Relaxed point defects in Cu2BeSnSe4 (I-4)

Each is one defect in a periodic cell, named by the atoms that it adds and removes. Nearby atoms may have rearranged, and its site needn't be the most stable one. Unless it was free, the lattice is the bulk crystal's, which may come from another functional.

One interstitial H atom (Be6Cu12HSe24Sn6, charge +1), loosely relaxed in r2SCAN:
49
Lattice="2.7966 -8.3898 -5.5078 2.7966 8.3898 -5.5078 8.3898 -2.7966 5.5078" pbc="T T T"
Cu 5.598 -2.806 -8.31
Se 6.652 1.224 -6.972
Se 6.842 -4.195 -6.788
Se 4.314 -1.434 -6.803
Se 9.947 -1.429 -6.769
Se 4.328 4.192 -6.776
H 7.66 1.991 -6.078
Cu 8.372 -2.806 -5.555
Be 5.583 -5.582 -5.544
Be 5.512 -0.09 -5.472
Se 7.017 -6.825 -4.318
Se 4.194 -4.326 -4.301
Se 9.784 -4.331 -4.317
Se 6.992 -1.262 -4.292
Se 12.567 -1.262 -4.308
Se 9.801 1.25 -4.271
Se 4.174 1.255 -4.3
Se 6.94 4.364 -4.275
Se 4.172 6.847 -4.317
Sn 5.704 -8.477 -2.882
Cu 8.426 -5.612 -2.821
Cu 2.729 -5.52 -2.849
Sn 5.581 -2.788 -2.772
Sn 11.163 -2.798 -2.785
Cu 2.801 0.018 -2.77
Cu 8.367 0.012 -2.789
Sn 5.579 2.767 -2.759
Se 9.64 -6.99 -1.279
Se 7.215 -4.156 -1.319
Se 4.051 -1.385 -1.265
Se 9.65 -1.372 -1.283
Se 1.537 1.401 -1.267
Se 7.141 1.393 -1.265
Se 9.645 4.192 -1.271
Be 2.776 -2.778 -0.061
Be 8.399 -8.38 -0.047
Cu 11.165 -5.604 -0.037
Be 8.426 -2.76 -0.021
Cu 5.602 -0.002 -0.033
Cu 11.177 0.001 -0.041
Be 8.397 2.795 -0.02
Cu 5.913 -5.245 0.317
Se 9.813 -4.037 1.218
Se 6.998 -1.537 1.211
Se 9.792 1.538 1.212
Sn 8.416 -5.564 2.736
Cu 5.617 -2.818 2.701
Sn 8.393 0.002 2.728
Cu 8.373 -2.79 5.452

One interstitial H atom (Be6Cu12HSe24Sn6, charge -1), loosely relaxed in r2SCAN:
49
Lattice="2.7966 -8.3898 -5.5078 2.7966 8.3898 -5.5078 8.3898 -2.7966 5.5078" pbc="T T T"
Cu 5.525 -2.714 -8.259
Sn 8.365 -0.059 -8.197
Se 6.762 -4.198 -6.829
Se 9.985 -1.4 -6.704
Se 4.405 -1.339 -6.669
Se 6.892 1.416 -6.695
Se 4.374 4.201 -6.714
Cu 8.339 -2.768 -5.607
Be 5.594 -5.612 -5.491
Cu 2.868 -2.775 -5.496
Cu 13.941 -2.782 -5.451
Be 5.647 0.003 -5.457
Cu 2.834 2.834 -5.452
H 8.524 -5.579 -5.43
Se 9.432 -4.692 -4.577
Se 7.062 -1.278 -4.254
Se 9.842 1.263 -4.251
Se 4.186 6.839 -4.261
Se 6.946 -6.935 -4.223
Se 4.23 -4.346 -4.233
Se 12.625 -1.218 -4.176
Se 4.22 1.254 -4.244
Se 7.011 4.34 -4.235
Sn 11.098 -2.97 -2.839
Cu 8.54 -0.125 -2.794
Cu 2.843 -5.578 -2.703
Sn 5.641 -2.797 -2.747
Cu 2.809 0.008 -2.747
Sn 5.61 2.774 -2.73
Sn 11.211 2.809 -2.711
Cu 8.414 5.587 -2.725
Cu 8.327 -5.673 -2.64
Se 7.21 1.251 -1.375
Se 9.692 -6.975 -1.201
Se 7.174 -4.165 -1.201
Se 4.077 -1.402 -1.237
Se 9.741 -1.39 -1.172
Se 1.536 1.372 -1.223
Se 9.629 4.173 -1.195
Be 8.353 2.673 -0.07
Cu 5.641 -5.576 0.036
Be 2.822 -2.788 0.03
Be 8.454 -2.73 0.023
Cu 5.641 -0.016 -0.013
Be 8.489 -8.392 0.074
Se 9.816 -4.058 1.263
Se 7.008 -1.545 1.284
Se 9.773 1.57 1.261
Sn 8.41 0.008 2.78

One interstitial H atom (Be6Cu12HSe24Sn6, atomic moments summing to 0.8 μB), loosely relaxed in r2SCAN:
49
Lattice="2.7966 -8.3898 -5.5078 2.7966 8.3898 -5.5078 8.3898 -2.7966 5.5078" pbc="T T T"
Cu 5.608 -2.771 -8.268
Sn 8.363 0.011 -8.227
Se 6.876 -4.154 -6.749
Se 4.373 -1.393 -6.72
Se 9.959 -1.371 -6.743
Se 6.855 1.429 -6.717
Se 4.375 4.22 -6.742
Be 5.52 -5.533 -5.57
Cu 8.42 -2.77 -5.497
Be 5.612 0.024 -5.47
Cu 2.848 2.808 -5.503
Cu 2.859 -2.71 -5.387
Be 11.166 0.013 -5.409
Se 6.857 -6.82 -4.297
Se 9.851 -4.291 -4.28
Se 7.019 4.349 -4.285
Se 4.2 6.878 -4.271
Se 4.208 -4.309 -4.218
Se 7.003 -1.255 -4.247
Se 12.598 -1.266 -4.241
Se 4.214 1.271 -4.234
Se 9.766 1.277 -4.207
H 9.547 -7.092 -3.731
Cu 8.667 -5.913 -2.92
Cu 2.803 -5.589 -2.75
Sn 5.643 -2.797 -2.708
Sn 11.217 -2.776 -2.704
Cu 8.381 -0.01 -2.734
Cu 2.805 0.068 -2.681
Sn 5.624 2.824 -2.745
Se 7.272 -4.284 -1.349
Se 1.469 1.521 -1.327
Se 9.666 -1.382 -1.215
Se 4.118 -1.342 -1.211
Se 7.177 1.43 -1.233
Se 9.684 4.255 -1.248
Se 9.693 -6.964 -0.99
Cu 5.668 -5.549 -0.049
Be 8.425 -2.839 -0.025
Be 2.835 -2.746 0.004
Cu 0.064 0.063 -0.041
Be 8.468 2.844 -0.014
Cu 5.676 0.103 0.149
Se 7.001 -1.618 1.211
Se 9.842 1.575 1.214
Se 9.812 -3.997 1.304
Sn 8.219 0.169 2.644
Cu 5.591 -2.783 2.749
Sn 8.412 -5.567 2.775

One interstitial N atom (Be6Cu12NSe24Sn6, charge -3), loosely relaxed in r2SCAN:
49
Lattice="2.7966 -8.3898 -5.5078 2.7966 8.3898 -5.5078 8.3898 -2.7966 5.5078" pbc="T T T"
Sn 8.285 0.047 -8.299
Cu 5.602 -2.823 -8.233
Se 9.965 -1.329 -6.855
Se 6.876 -4.2 -6.757
Se 4.369 -1.377 -6.768
Se 4.361 4.289 -6.825
Se 6.809 1.455 -6.712
Be 5.483 -5.541 -5.552
Cu 8.397 -2.705 -5.62
Be 5.571 0.036 -5.483
Cu 2.946 -2.73 -5.406
Be 11.157 0.05 -5.446
Se 7.025 4.459 -4.42
Se 6.778 -6.781 -4.273
Se 9.776 -4.185 -4.301
Se 6.988 -1.24 -4.316
Se 12.61 -1.225 -4.279
Se 4.128 1.278 -4.33
Se 4.117 6.848 -4.27
Se 4.266 -4.264 -4.201
Se 9.747 1.273 -4.234
Sn 5.624 2.851 -2.889
Cu 8.711 -5.942 -2.783
Cu 2.814 -5.537 -2.791
Sn 11.222 -2.772 -2.791
Cu 8.355 -0.003 -2.772
Cu 2.771 0.115 -2.716
Sn 5.659 -2.737 -2.581
Se 7.376 -4.423 -1.422
Se 7.026 1.368 -1.372
Se 9.656 -1.412 -1.291
Se 1.463 1.497 -1.306
Se 4.033 -1.166 -1.157
Se 9.63 4.185 -1.24
Se 9.75 -6.982 -0.929
Cu 5.672 -5.518 -0.067
Be 8.517 -2.999 -0.101
Be 2.793 -2.655 -0.061
Cu 11.21 0.042 -0.106
Cu 5.733 0.053 0.296
Be 7.792 2.128 0.668
Se 7.107 -1.855 1.095
Se 9.896 1.523 1.24
Se 9.916 -4.039 1.272
N 6.821 1.181 1.538
Sn 8.194 0.046 2.596
Sn 8.357 -5.479 2.736
Cu 5.67 -2.854 2.718
Cu 8.386 -2.781 5.393

One interstitial N atom (Be6Cu12NSe24Sn6, charge -1), loosely relaxed in r2SCAN:
49
Lattice="2.7966 -8.3898 -5.5078 2.7966 8.3898 -5.5078 8.3898 -2.7966 5.5078" pbc="T T T"
Cu 5.604 -2.799 -8.278
Sn 8.303 0.034 -8.29
Se 6.843 -4.168 -6.754
Se 4.384 -1.36 -6.781
Se 9.973 -1.313 -6.836
Se 4.382 4.278 -6.804
Se 6.838 1.443 -6.724
Be 5.435 -5.527 -5.57
Cu 8.397 -2.695 -5.627
Cu 2.848 2.844 -5.575
Cu 2.9 -2.682 -5.458
Be 5.579 0.054 -5.5
Se 6.743 -6.799 -4.338
Se 9.738 -4.185 -4.284
Se 6.983 -1.244 -4.314
Se 12.616 -1.233 -4.287
Se 4.163 1.282 -4.288
Se 6.997 4.363 -4.29
Se 4.16 6.858 -4.294
Se 4.184 -4.254 -4.23
Se 9.788 1.293 -4.233
Cu 8.635 -5.913 -2.832
Cu 2.802 -5.569 -2.769
Sn 11.224 -2.763 -2.782
Cu 8.415 -0.052 -2.816
Sn 5.561 2.833 -2.795
Sn 5.663 -2.786 -2.723
Cu 2.844 0.066 -2.666
Se 7.267 -4.344 -1.393
Se 7.117 1.377 -1.405
Se 9.673 -1.39 -1.268
Se 1.453 1.48 -1.322
Se 4.175 -1.308 -1.171
Se 9.637 4.189 -1.228
Se 9.755 -6.949 -1.011
Be 8.492 -2.93 -0.103
Be 8.386 -8.327 0.047
Cu 5.65 -5.539 -0.042
Be 2.824 -2.732 -0.004
Cu 5.805 0.048 0.247
Be 7.746 2.151 0.669
Se 7.075 -1.814 1.148
Se 9.862 1.547 1.224
Se 9.876 -4.01 1.277
N 6.76 1.161 1.543
Sn 8.24 0.061 2.598
Sn 8.375 -5.482 2.767
Cu 5.662 -2.831 2.764
Cu 8.392 -2.79 5.391

One interstitial N atom (Be6Cu12NSe24Sn6, charge +1), loosely relaxed in r2SCAN:
49
Lattice="2.7966 -8.3898 -5.5078 2.7966 8.3898 -5.5078 8.3898 -2.7966 5.5078" pbc="T T T"
Cu 5.563 -2.808 -8.259
Cu 5.673 2.583 -8.124
Se 7.565 1.757 -6.911
Se 4.247 -1.461 -6.757
Se 6.816 -4.186 -6.732
Se 10.043 -1.512 -6.724
Se 4.353 4.173 -6.734
N 5.88 1.421 -6.538
Be 5.326 0.181 -5.642
Be 5.574 -5.61 -5.494
Cu 8.349 -2.742 -5.52
Be 5.611 5.562 -5.502
Cu 2.819 8.329 -5.471
Se 7.084 -6.858 -4.372
Se 6.887 -1.169 -4.398
Se 9.75 -4.326 -4.307
Se 4.13 -4.387 -4.215
Se 12.624 -1.321 -4.214
Se 9.83 1.222 -4.231
Se 3.996 1.263 -4.167
Se 6.991 4.327 -4.223
Se 4.22 6.797 -4.229
Sn 5.862 -8.545 -2.877
Cu 8.405 -5.617 -2.799
Sn 5.598 -2.738 -2.801
Cu 8.314 -0.052 -2.847
Sn 5.524 2.768 -2.752
Sn 11.128 -2.835 -2.745
Cu 2.726 -0.04 -2.66
Se 7.257 -4.086 -1.315
Se 9.657 -1.329 -1.281
Se 7.162 1.4 -1.313
Se 9.613 -7.008 -1.245
Se 4.058 -1.413 -1.217
Se 1.493 1.388 -1.193
Se 9.678 4.172 -1.22
Cu 5.685 -0.031 -0.089
Be 8.448 -8.424 0.024
Cu 11.155 -5.658 0.025
Be 8.463 -2.727 -0.013
Cu 11.153 0.053 0.012
Be 8.362 2.799 -0.01
Cu 5.918 -5.315 0.246
Se 7.024 -1.545 1.228
Se 9.797 -4.056 1.254
Se 9.749 1.567 1.25
Cu 5.694 -2.856 2.721
Sn 8.425 -5.595 2.786
Sn 8.385 0.008 2.763

One interstitial N atom (Be6Cu12NSe24Sn6, charge -2, atomic moments summing to 0.8 μB), loosely relaxed in r2SCAN:
49
Lattice="2.7966 -8.3898 -5.5078 2.7966 8.3898 -5.5078 8.3898 -2.7966 5.5078" pbc="T T T"
Cu 5.606 -2.799 -8.26
Sn 8.305 0.038 -8.295
Se 6.858 -4.173 -6.756
Se 4.375 -1.359 -6.778
Se 9.972 -1.316 -6.839
Se 4.365 4.272 -6.811
Se 6.834 1.446 -6.722
Be 5.458 -5.53 -5.562
Cu 8.403 -2.693 -5.618
Be 5.578 0.047 -5.497
Cu 2.919 -2.688 -5.431
Se 6.759 -6.798 -4.322
Se 9.753 -4.182 -4.288
Se 6.983 -1.242 -4.312
Se 12.613 -1.219 -4.277
Se 4.153 1.284 -4.306
Se 6.999 4.387 -4.322
Se 4.143 6.855 -4.287
Se 4.219 -4.251 -4.217
Se 9.781 1.293 -4.233
Cu 8.655 -5.935 -2.822
Cu 2.811 -5.554 -2.776
Sn 11.221 -2.765 -2.793
Cu 8.416 -0.048 -2.808
Sn 5.575 2.839 -2.821
Sn 5.673 -2.773 -2.668
Cu 2.814 0.087 -2.683
Se 7.305 -4.373 -1.412
Se 7.095 1.377 -1.423
Se 9.667 -1.411 -1.267
Se 1.457 1.49 -1.314
Se 4.112 -1.286 -1.179
Se 9.632 4.189 -1.223
Se 9.754 -6.958 -0.965
Be 8.491 -2.964 -0.093
Cu 11.212 0.047 -0.076
Cu 5.661 -5.528 -0.049
Be 2.804 -2.718 -0.025
Be 8.387 -8.322 0.057
Cu 5.776 0.056 0.243
Be 7.77 2.14 0.651
Se 7.078 -1.842 1.121
Se 9.876 1.541 1.242
Se 9.888 -4.023 1.281
N 6.8 1.175 1.52
Sn 8.197 0.056 2.598
Sn 8.362 -5.472 2.763
Cu 5.666 -2.842 2.755
Cu 8.383 -2.775 5.4

One interstitial N atom (Be6Cu12NSe24Sn6, atomic moments summing to 0.8 μB), loosely relaxed in r2SCAN:
49
Lattice="2.7966 -8.3898 -5.5078 2.7966 8.3898 -5.5078 8.3898 -2.7966 5.5078" pbc="T T T"
Cu 5.565 -2.796 -8.263
Cu 5.601 2.593 -8.109
Se 7.57 1.721 -6.897
Se 4.246 -1.456 -6.753
Se 6.824 -4.179 -6.737
Se 10.034 -1.5 -6.744
Se 4.344 4.174 -6.714
N 5.861 1.401 -6.545
Be 5.331 0.199 -5.625
Be 5.584 -5.598 -5.491
Cu 8.342 -2.73 -5.511
Be 11.23 -0.038 -5.501
Be 5.617 5.554 -5.503
Cu 2.819 8.324 -5.464
Se 7.107 -6.856 -4.392
Se 6.886 -1.158 -4.384
Se 9.748 -4.317 -4.303
Se 4.146 -4.387 -4.214
Se 12.608 -1.306 -4.237
Se 9.865 1.227 -4.22
Se 6.999 4.322 -4.232
Se 4.232 6.796 -4.24
Se 3.985 1.254 -4.137
Sn 5.834 -8.504 -2.88
Cu 8.342 -0.043 -2.858
Cu 8.4 -5.613 -2.795
Sn 11.148 -2.827 -2.754
Sn 5.6 -2.746 -2.813
Sn 5.531 2.767 -2.765
Sn 11.233 2.792 -2.709
Cu 2.704 -0.054 -2.638
Se 7.249 -4.089 -1.312
Se 9.66 -1.338 -1.281
Se 7.172 1.403 -1.324
Se 9.612 -7.007 -1.248
Se 4.066 -1.427 -1.225
Se 1.488 1.396 -1.182
Se 9.676 4.171 -1.222
Cu 5.691 -0.045 -0.102
Cu 11.164 -5.669 0.022
Be 8.464 -2.737 -0.014
Cu 11.15 0.041 0.03
Be 8.354 2.805 -0.016
Cu 5.927 -5.329 0.242
Se 7.027 -1.549 1.228
Se 9.748 1.574 1.247
Se 9.796 -4.067 1.252
Cu 5.69 -2.854 2.72
Sn 8.388 0.007 2.765

One interstitial Cl atom (Be6ClCu12Se24Sn6, charge -1), loosely relaxed in r2SCAN:
49
Lattice="2.7966 -8.3898 -5.5078 2.7966 8.3898 -5.5078 8.3898 -2.7966 5.5078" pbc="T T T"
Cu 5.61 -2.727 -8.343
Cu 5.601 2.826 -8.198
Se 6.809 -4.11 -6.792
Se 4.372 -1.388 -6.787
Se 6.851 1.435 -6.71
Se 4.319 4.246 -6.742
Se 9.651 -1.372 -6.283
Be 5.447 -5.399 -5.565
Be 5.59 0.028 -5.497
Be 11.19 -0.01 -5.453
Be 5.565 5.61 -5.452
Cu 8.399 2.795 -5.434
Cu 8.208 -2.96 -5.249
Se 6.768 -6.474 -4.288
Se 12.695 -1.196 -4.3
Se 4.165 1.274 -4.288
Se 4.217 6.938 -4.263
Se 9.832 -4.399 -4.222
Se 4.115 -4.26 -4.231
Se 6.9 -1.245 -4.162
Se 9.846 1.301 -4.195
Se 6.957 4.314 -4.194
Sn 11.317 -2.785 -2.879
Cu 2.807 -0.004 -2.8
Cu 8.391 0.02 -2.76
Sn 5.698 -8.332 -2.726
Cu 8.379 -5.611 -2.747
Sn 5.579 -2.817 -2.658
Sn 5.552 2.774 -2.713
Cu 7.928 5.557 -2.326
Se 9.644 -7.129 -1.373
Se 9.773 -1.432 -1.383
Se 3.986 -1.409 -1.254
Se 1.593 1.442 -1.288
Se 7.185 -4.252 -1.213
Se 7.105 1.349 -1.202
Se 9.593 4.263 -1.23
Cu 11.242 -5.757 -0.244
Cu 5.15 0.405 -0.199
Be 8.809 -2.973 -0.141
Cu 0.05 0.035 -0.069
Cu 11.181 0.017 -0.055
Be 8.403 2.781 0.001
Se 7.503 -1.92 1.099
Se 10.049 -4.241 1.153
Se 9.811 1.55 1.219
Cl 5.052 -0.853 1.855
Sn 8.417 -0.145 2.593
Sn 8.424 -5.462 2.749

One interstitial Cl atom (Be6ClCu12Se24Sn6, charge +1), loosely relaxed in r2SCAN:
49
Lattice="2.7966 -8.3898 -5.5078 2.7966 8.3898 -5.5078 8.3898 -2.7966 5.5078" pbc="T T T"
Sn 8.317 0.009 -8.267
Cu 5.848 -2.873 -8.034
Se 4.329 -1.434 -6.78
Se 9.905 -1.347 -6.787
Se 4.33 4.214 -6.793
Se 6.798 1.414 -6.746
Se 6.958 -4.292 -6.541
Cu 2.978 2.586 -5.679
Cu 8.172 -2.443 -5.582
Be 5.547 -0.011 -5.563
Cu 8.333 2.791 -5.489
Be 5.558 5.594 -5.495
Be 5.576 -5.667 -5.402
Cu 13.874 -2.885 -5.409
Se 4.171 -4.345 -4.266
Se 9.418 -4.024 -4.336
Se 12.541 -1.246 -4.266
Se 9.766 1.261 -4.295
Se 6.947 4.347 -4.272
Se 6.994 -6.863 -4.19
Se 6.877 -1.137 -4.161
Se 4.171 1.154 -4.207
Se 4.135 6.78 -4.219
Cl 11.496 -5.775 -3.996
Se 2.065 3.731 -3.889
Cu 2.772 -5.595 -2.782
Sn 11.133 -2.786 -2.777
Sn 5.563 2.799 -2.773
Sn 11.125 2.808 -2.761
Cu 8.356 -5.509 -2.734
Sn 5.555 -2.829 -2.711
Cu 2.766 -0.087 -2.696
Cu 8.429 0.036 -2.747
Se 9.681 -7.005 -1.31
Se 7.113 1.421 -1.27
Se 9.569 4.3 -1.334
Se 7.105 -4.209 -1.186
Se 4.066 -1.411 -1.181
Se 9.622 -1.406 -1.242
Se 1.579 1.206 -1.044
Be 8.014 3.153 -0.25
Be 8.393 -8.35 -0.027
Cu 11.17 -5.609 -0.032
Be 8.388 -2.8 0.032
Cu 5.585 0.042 0.021
Se 7.02 -1.489 1.223
Se 9.777 -4.079 1.25
Cu 5.54 -2.7 2.655
Sn 8.481 -0.217 2.914

One interstitial Cl atom (Be6ClCu12Se24Sn6, atomic moments summing to 0.8 μB), loosely relaxed in r2SCAN:
49
Lattice="2.7966 -8.3898 -5.5078 2.7966 8.3898 -5.5078 8.3898 -2.7966 5.5078" pbc="T T T"
Sn 8.322 0.021 -8.297
Cu 5.541 2.772 -8.298
Cu 5.838 -2.843 -8.01
Se 4.332 -1.451 -6.769
Se 9.924 -1.32 -6.828
Se 6.803 1.408 -6.755
Se 4.322 4.217 -6.806
Se 6.981 -4.265 -6.492
Cu 2.99 2.544 -5.726
Cu 8.188 -2.364 -5.619
Be 5.598 -0.066 -5.571
Cu 8.317 2.807 -5.472
Be 5.549 5.59 -5.5
Be 5.574 -5.663 -5.404
Cu 13.865 -2.885 -5.412
Se 9.319 -3.988 -4.374
Se 4.166 -4.351 -4.251
Se 12.507 -1.271 -4.257
Se 4.216 1.046 -4.286
Se 9.762 1.266 -4.295
Se 6.9 4.338 -4.254
Se 7.001 -6.849 -4.19
Se 4.129 6.777 -4.219
Se 6.912 -1.127 -4.139
Cl 11.524 -5.814 -4.028
Se 2.337 3.593 -3.768
Sn 11.077 -2.875 -2.805
Sn 5.455 2.763 -2.792
Cu 8.377 -5.507 -2.719
Sn 5.566 -2.819 -2.72
Cu 2.772 -0.068 -2.702
Cu 8.433 0.08 -2.702
Sn 11.088 2.823 -2.735
Se 9.685 -7.002 -1.302
Se 9.628 -1.412 -1.251
Se 7.072 1.449 -1.282
Se 9.528 4.305 -1.316
Se 7.102 -4.198 -1.173
Se 4.059 -1.411 -1.185
Se 1.56 1.216 -1.04
Be 7.931 3.17 -0.184
Be 8.4 -8.349 -0.027
Cu 11.16 -5.607 -0.015
Be 8.384 -2.772 0.039
Cu 5.583 0.046 0.01
Se 7.044 -1.447 1.238
Se 9.753 -4.076 1.264
Cu 5.559 -2.707 2.622
Sn 8.573 -0.113 2.86

One interstitial C atom (Be6CCu12Se24Sn6, charge +2), loosely relaxed in r2SCAN:
49
Lattice="2.7966 -8.3898 -5.5078 2.7966 8.3898 -5.5078 8.3898 -2.7966 5.5078" pbc="T T T"
Cu 5.628 -2.863 -8.339
Se 6.821 -4.211 -6.762
Se 4.151 -1.722 -6.849
Se 6.933 1.923 -6.792
Se 4.296 4.337 -6.751
Se 9.845 -1.39 -6.714
C 5.77 0.915 -5.807
Be 5.576 -0.732 -5.604
Be 5.631 -5.638 -5.518
Cu 8.442 -2.942 -5.536
Be 11.129 -0.015 -5.493
Se 4.448 1.438 -4.569
Se 7.035 -6.848 -4.286
Se 4.23 -4.361 -4.288
Se 9.819 -4.398 -4.27
Se 9.733 1.253 -4.255
Se 7.056 -1.474 -4.213
Se 12.559 -1.232 -4.238
Se 6.99 4.503 -4.238
Se 4.132 6.933 -4.235
Cu 2.645 -5.344 -2.859
Sn 5.6 -8.323 -2.76
Cu 8.4 -5.592 -2.776
Sn 11.176 -2.826 -2.763
Cu 8.346 -0.023 -2.787
Sn 5.575 -2.861 -2.673
Sn 5.676 2.922 -2.733
Cu 2.507 -0.239 -2.559
Se 9.561 -7.053 -1.262
Se 9.668 -1.381 -1.262
Se 1.533 1.418 -1.253
Se 7.146 1.397 -1.288
Se 7.215 -4.19 -1.232
Se 4.078 -1.341 -1.236
Se 9.608 4.265 -1.228
Cu 11.17 0.072 -0.111
Cu 11.147 -11.124 -0.012
Be 8.418 -2.75 0.004
Be 2.769 -2.667 0.024
Cu 5.653 0.025 -0.014
Be 8.412 2.788 -0.024
Cu 11.061 -5.767 0.055
Cu 5.718 -5.368 0.196
Se 9.787 -4.076 1.196
Se 7.003 -1.526 1.231
Se 9.793 1.508 1.202
Sn 8.297 -5.51 2.732
Sn 8.373 0.017 2.745
Cu 5.597 -2.683 2.795

One interstitial C atom (Be6CCu12Se24Sn6), loosely relaxed in r2SCAN:
49
Lattice="2.7966 -8.3898 -5.5078 2.7966 8.3898 -5.5078 8.3898 -2.7966 5.5078" pbc="T T T"
Cu 5.578 -2.873 -8.282
Cu 5.728 2.347 -8.342
Sn 8.134 -0.144 -8.182
C 6.602 0.861 -6.984
Se 4.402 4.128 -6.856
Se 4.28 -1.5 -6.783
Se 6.809 -4.257 -6.73
Se 9.9 -1.408 -6.728
Be 5.619 0.034 -5.786
Be 5.569 5.544 -5.559
Cu 8.36 -2.836 -5.523
Be 11.134 0.013 -5.508
Cu 2.864 2.834 -5.548
Be 5.564 -5.648 -5.447
Se 4.25 1.244 -4.359
Se 4.126 6.724 -4.361
Se 9.719 -4.407 -4.269
Se 4.128 -4.345 -4.286
Se 6.974 -1.254 -4.346
Se 12.535 -1.348 -4.296
Se 9.776 1.299 -4.225
Se 6.859 -6.942 -4.145
Se 6.907 4.492 -4.063
Sn 5.615 -2.779 -2.778
Cu 2.901 0.032 -2.776
Cu 8.307 0.012 -2.795
Cu 8.327 -5.648 -2.738
Sn 11.126 -2.883 -2.749
Sn 5.557 2.751 -2.744
Se 4.595 -5.866 -1.28
Se 9.697 -1.315 -1.291
Se 9.612 -7.007 -1.219
Se 7.302 -4.044 -1.228
Se 4.064 -1.422 -1.23
Se 7.073 1.347 -1.216
Se 1.55 1.352 -1.244
Se 9.606 4.153 -1.23
Cu 11.113 -5.595 0.035
Be 8.488 -2.659 0.018
Be 8.348 2.745 0.013
Cu 5.509 -0.002 0.075
Cu 5.977 -5.037 0.542
Se 9.773 1.491 1.22
Se 9.805 -3.994 1.284
Se 7.01 -1.508 1.26
Sn 8.425 -5.567 2.8
Cu 5.675 -2.746 2.801
Sn 8.4 0.002 2.796
Cu 8.396 -2.85 5.459

One interstitial C atom (Be6CCu12Se24Sn6, charge -2), loosely relaxed in r2SCAN:
49
Lattice="2.7966 -8.3898 -5.5078 2.7966 8.3898 -5.5078 8.3898 -2.7966 5.5078" pbc="T T T"
Cu 5.576 0.016 -10.955
Cu 5.944 2.154 -8.382
Cu 5.61 -2.901 -8.308
Sn 8.084 0.088 -8.079
C 6.443 0.854 -6.956
Se 6.915 -4.379 -6.927
Se 4.189 -1.631 -6.832
Se 9.855 -1.311 -6.687
Se 4.643 4.085 -6.69
Be 5.514 -0.118 -5.852
Se 6.829 2.405 -5.923
Be 5.654 -5.627 -5.55
Cu 8.306 -2.874 -5.639
Cu 2.894 2.803 -5.588
Be 11.087 0.054 -5.471
Se 6.921 -1.317 -4.396
Se 4.05 1.056 -4.371
Se 9.711 -4.386 -4.338
Se 12.495 -1.252 -4.261
Se 4.18 6.851 -4.261
Se 6.893 -6.92 -4.183
Se 4.197 -4.473 -4.241
Se 9.804 1.365 -4.211
Se 7.078 4.756 -3.963
Sn 5.724 2.665 -3.156
Cu 8.318 -0.02 -2.889
Cu 8.39 -5.659 -2.803
Sn 11.142 -2.886 -2.804
Sn 5.577 -2.813 -2.77
Cu 2.728 -0.03 -2.755
Sn 11.273 2.744 -2.531
Se 7.287 -4.103 -1.294
Se 9.682 -1.359 -1.34
Se 7.09 1.381 -1.328
Se 9.609 -7.024 -1.241
Se 4.058 -1.365 -1.246
Se 1.514 1.373 -1.238
Se 9.6 4.267 -1.214
Be 8.346 2.805 -0.085
Be 8.487 -2.732 -0.016
Cu 5.554 0.055 0.002
Cu 11.116 -5.722 0.103
Be 2.873 -2.742 0.081
Cu 5.988 -5.009 0.453
Se 9.8 1.527 1.119
Se 7.064 -1.45 1.201
Se 9.734 -4.094 1.266
Sn 8.443 0.058 2.75
Cu 5.798 -2.454 2.945

One interstitial C atom (Be6CCu12Se24Sn6, charge -1, atomic moments summing to 0.7 μB), loosely relaxed in r2SCAN:
49
Lattice="2.7966 -8.3898 -5.5078 2.7966 8.3898 -5.5078 8.3898 -2.7966 5.5078" pbc="T T T"
Cu 5.564 -2.879 -8.313
Cu 5.807 2.266 -8.315
Sn 8.136 0.008 -8.139
C 6.492 0.793 -7.029
Se 6.843 -4.264 -6.793
Se 4.194 -1.604 -6.796
Se 4.462 4.171 -6.8
Se 9.873 -1.343 -6.699
Se 6.87 2.441 -6.199
Be 5.571 -0.112 -5.85
Cu 2.887 2.828 -5.561
Be 5.609 -5.633 -5.493
Cu 8.352 -2.835 -5.535
Be 11.127 0.025 -5.48
Cu 2.826 8.349 -5.502
Se 6.929 -1.289 -4.358
Se 4.195 1.174 -4.366
Se 9.739 -4.391 -4.304
Se 12.537 -1.321 -4.287
Se 4.182 6.785 -4.281
Se 6.895 -6.915 -4.171
Se 4.178 -4.431 -4.234
Se 9.81 1.326 -4.216
Se 7.04 4.608 -4.026
Cu 8.326 -0.018 -2.857
Sn 5.607 2.774 -2.888
Cu 8.396 -5.662 -2.785
Sn 11.146 -2.874 -2.772
Sn 5.595 -2.815 -2.762
Cu 2.836 0.021 -2.791
Sn 11.224 2.826 -2.652
Se 7.32 -4.08 -1.288
Se 9.702 -1.327 -1.312
Se 7.095 1.372 -1.301
Se 9.613 -7.034 -1.231
Se 4.068 -1.386 -1.241
Se 1.547 1.36 -1.242
Se 9.605 4.228 -1.22
Be 2.832 -2.787 0.022
Be 8.494 -2.697 -0.013
Cu 5.552 0.04 0.022
Be 8.352 2.781 -0.05
Cu 11.106 -5.706 0.097
Cu 5.99 -5.121 0.363
Se 7.041 -1.474 1.22
Se 9.772 1.505 1.162
Se 9.787 -4.037 1.263
Sn 8.421 0.02 2.771
Cu 5.729 -2.565 2.883
